Relaxed structures: Im-3m Mo(110) on P4/nmm BaHfN2(001)

12 cells of Mo(110) on 5 of BaHfN2(001), with [001] along [120]; the film is strained by +3.5% and −2.4% in the plane and −0.4% along its normal. The learned potential PET-MAD placed the film on the substrate, for up to three pairs of terminations. DFT then relaxed up to 6 Å on each side of the interface, with the rest of the substrate held and the rest of the film rigid, and the same atoms of each slab alone.

The interface (Ba30Hf30Mo72N60), relaxed in r2SCAN+rVV10:
192
Lattice="4.1228 8.2456 0 -8.2456 4.1228 0 0 0 50.4" pbc="T T F"
Ba 0.004 2.057 6.657
Ba -4.119 6.18 6.657
Ba 0.004 6.18 6.657
Ba -4.119 10.303 6.657
Ba 0.004 10.303 6.657
N -6.191 4.116 7.005
N -2.068 4.116 7.005
N 2.055 4.116 7.005
N -2.068 8.239 7.005
N 2.055 8.239 7.005
Hf -6.185 4.12 8.969
Hf -2.062 4.12 8.969
Hf 2.061 4.12 8.969
Hf -2.062 8.243 8.969
Hf 2.061 8.243 8.969
N -2.06 2.059 9.691
N -4.123 4.122 9.69
N 0 4.122 9.69
N -6.183 6.182 9.691
N -2.06 6.182 9.691
N 2.063 6.182 9.691
N -4.123 8.244 9.69
N 0 8.244 9.69
N 4.123 8.244 9.69
N -2.06 10.305 9.691
Hf -4.122 2.061 10.401
Hf 0.001 2.061 10.401
Hf -4.122 6.184 10.401
Hf 0.001 6.184 10.401
Hf -4.122 10.306 10.401
N -4.123 2.061 12.38
N 0 2.061 12.38
N -4.123 6.184 12.38
N 0 6.184 12.38
N -4.123 10.307 12.38
Ba -6.184 4.123 12.597
Ba -2.061 4.123 12.597
Ba 2.061 4.123 12.597
Ba -2.061 8.246 12.597
Ba 2.061 8.246 12.597
Ba -4.123 2.061 15.129
Ba 0 2.061 15.129
Ba -4.123 6.184 15.129
Ba 0 6.184 15.129
Ba -4.123 10.307 15.129
N -6.184 4.123 15.347
N -2.061 4.123 15.347
N 2.061 4.123 15.347
N -2.061 8.246 15.347
N 2.061 8.246 15.347
Hf -6.184 4.123 17.326
Hf -2.061 4.123 17.326
Hf 2.061 4.123 17.326
Hf -2.061 8.246 17.326
Hf 2.061 8.246 17.326
N 0 0 18.041
N -2.061 2.061 18.041
N -4.123 4.123 18.041
N 0 4.123 18.041
N -6.184 6.184 18.041
N -2.061 6.184 18.041
N 2.061 6.184 18.041
N -4.123 8.246 18.041
N 0 8.246 18.041
N -2.061 10.307 18.041
Hf -4.123 2.061 18.755
Hf 0 2.061 18.755
Hf -4.123 6.184 18.755
Hf 0 6.184 18.755
Hf -4.123 10.307 18.755
N -4.123 2.061 20.735
N 0 2.061 20.735
N -4.123 6.184 20.735
N 0 6.184 20.735
N -4.123 10.307 20.735
Ba -6.184 4.123 20.953
Ba -2.061 4.123 20.953
Ba 2.061 4.123 20.953
Ba -2.061 8.246 20.953
Ba 2.061 8.246 20.953
Ba -4.123 2.061 23.485
Ba 0 2.061 23.485
Ba -4.123 6.184 23.485
Ba 0 6.184 23.485
Ba -4.123 10.307 23.485
N -6.184 4.123 23.702
N -2.061 4.123 23.702
N 2.061 4.123 23.702
N -2.061 8.246 23.702
N 2.061 8.246 23.702
Hf -6.183 4.125 25.682
Hf -2.059 4.124 25.684
Hf 2.059 4.122 25.687
Hf -2.06 8.247 25.684
Hf 2.058 8.243 25.682
N -2.061 2.06 26.37
N -4.12 4.128 26.38
N -0.001 4.124 26.396
N -6.183 6.184 26.394
N -2.059 6.186 26.384
N 2.056 6.182 26.391
N -4.123 8.244 26.379
N -0.001 8.243 26.391
N 4.121 8.244 26.37
N -2.06 10.309 26.377
Hf -4.12 2.066 27.106
Hf -0.003 2.055 27.11
Hf -4.115 6.187 27.118
Hf -0.006 6.185 27.128
Hf -4.124 10.307 27.103
N -0.005 2.018 29.068
N -4.112 2.083 29.06
N -4.099 6.193 29.081
N -0.019 6.192 29.093
N -4.133 10.314 29.06
Ba -6.193 4.127 29.399
Ba -2.064 4.11 29.433
Ba 2.058 4.125 29.415
Ba 2.068 8.243 29.4
Ba -2.053 8.257 29.428
Mo -0.35 1.3 32.637
Mo -3.133 6.077 32.636
Mo -0.351 6.412 32.583
Mo -4.495 3.309 32.695
Mo 1.002 4.013 32.746
Mo -5.843 5.742 32.7
Mo 2.378 6.768 32.707
Mo -4.48 8.496 32.733
Mo 1.015 9.18 32.708
Mo -3.138 11.213 32.688
Mo -1.74 3.679 32.757
Mo -1.727 8.828 32.752
Mo -2.421 2.295 34.81
Mo 0.327 2.636 34.802
Mo -6.553 4.363 34.779
Mo -3.804 4.708 34.786
Mo -1.06 5.063 34.788
Mo 1.684 5.399 34.803
Mo -5.165 7.107 34.801
Mo -2.413 7.442 34.785
Mo 0.327 7.792 34.782
Mo 3.071 8.146 34.783
Mo -3.803 9.863 34.808
Mo -1.053 10.208 34.81
Mo -0.363 1.267 37.012
Mo -4.489 3.333 37.01
Mo -1.738 3.677 37.011
Mo 1.009 4.019 37.011
Mo -5.861 5.735 37.013
Mo -3.111 6.079 37.011
Mo -0.365 6.425 37.01
Mo 2.383 6.769 37.012
Mo -4.486 8.484 37.012
Mo -1.738 8.825 37.013
Mo 1.012 9.17 37.01
Mo -3.113 11.237 37.014
Mo -2.425 2.301 39.223
Mo 0.323 2.645 39.223
Mo -6.548 4.362 39.223
Mo -3.8 4.706 39.223
Mo -1.051 5.05 39.223
Mo 1.697 5.393 39.223
Mo -5.174 7.111 39.223
Mo -2.425 7.455 39.223
Mo 0.323 7.798 39.223
Mo 3.072 8.142 39.223
Mo -3.8 9.86 39.223
Mo -1.051 10.203 39.223
Mo -0.365 1.27 41.454
Mo -4.488 3.332 41.454
Mo -1.739 3.675 41.454
Mo 1.01 4.019 41.454
Mo -5.862 5.737 41.454
Mo -3.113 6.08 41.454
Mo -0.365 6.424 41.454
Mo 2.384 6.768 41.454
Mo -4.488 8.485 41.454
Mo -1.739 8.829 41.454
Mo 1.01 9.172 41.454
Mo -3.113 11.234 41.454
Mo -2.428 2.304 43.546
Mo 0.321 2.648 43.546
Mo -6.551 4.366 43.546
Mo -3.802 4.709 43.546
Mo -1.053 5.053 43.546
Mo 1.695 5.396 43.546
Mo -5.176 7.114 43.546
Mo -2.428 7.458 43.546
Mo 0.321 7.801 43.546
Mo 3.069 8.145 43.546
Mo -3.802 9.863 43.546
Mo -1.053 10.206 43.546

The strained slab of Im-3m Mo(110) alone (Mo72), relaxed in r2SCAN+rVV10:
72
Lattice="4.1228 8.2456 0 -8.2456 4.1228 0 0 0 24" pbc="T T F"
Mo -0.362 1.264 6.582
Mo -4.485 3.325 6.582
Mo -1.736 3.669 6.582
Mo 1.012 4.013 6.582
Mo -5.859 5.73 6.582
Mo -3.11 6.074 6.582
Mo -0.362 6.417 6.582
Mo 2.387 6.761 6.582
Mo -4.485 8.479 6.582
Mo -1.736 8.822 6.582
Mo 1.012 9.166 6.582
Mo -3.11 11.227 6.582
Mo -2.423 2.295 8.67
Mo 0.326 2.638 8.67
Mo -6.546 4.356 8.67
Mo -3.797 4.7 8.67
Mo -1.049 5.043 8.67
Mo 1.7 5.387 8.67
Mo -5.171 7.104 8.67
Mo -2.423 7.448 8.67
Mo 0.326 7.792 8.67
Mo 3.074 8.135 8.67
Mo -3.797 9.853 8.67
Mo -1.049 10.197 8.67
Mo -0.362 1.264 10.89
Mo -4.485 3.325 10.89
Mo -1.736 3.669 10.89
Mo 1.012 4.012 10.89
Mo -5.859 5.73 10.89
Mo -3.111 6.074 10.89
Mo -0.362 6.417 10.89
Mo 2.386 6.761 10.89
Mo -4.485 8.479 10.89
Mo -1.736 8.822 10.89
Mo 1.012 9.166 10.89
Mo -3.111 11.227 10.89
Mo -2.423 2.295 13.095
Mo 0.326 2.638 13.095
Mo -6.546 4.356 13.095
Mo -3.797 4.7 13.095
Mo -1.049 5.043 13.095
Mo 1.7 5.387 13.095
Mo -5.172 7.104 13.095
Mo -2.423 7.448 13.095
Mo 0.326 7.792 13.095
Mo 3.074 8.135 13.095
Mo -3.797 9.853 13.095
Mo -1.049 10.197 13.095
Mo -0.362 1.264 15.326
Mo -4.485 3.325 15.326
Mo -1.736 3.669 15.326
Mo 1.012 4.013 15.326
Mo -5.859 5.73 15.326
Mo -3.111 6.074 15.326
Mo -0.362 6.418 15.326
Mo 2.386 6.761 15.326
Mo -4.485 8.479 15.326
Mo -1.736 8.822 15.326
Mo 1.012 9.166 15.326
Mo -3.111 11.227 15.326
Mo -2.425 2.298 17.418
Mo 0.323 2.642 17.418
Mo -6.548 4.359 17.418
Mo -3.8 4.703 17.418
Mo -1.051 5.047 17.418
Mo 1.698 5.39 17.418
Mo -5.174 7.108 17.418
Mo -2.425 7.452 17.418
Mo 0.323 7.795 17.418
Mo 3.072 8.139 17.418
Mo -3.8 9.857 17.418
Mo -1.051 10.2 17.418
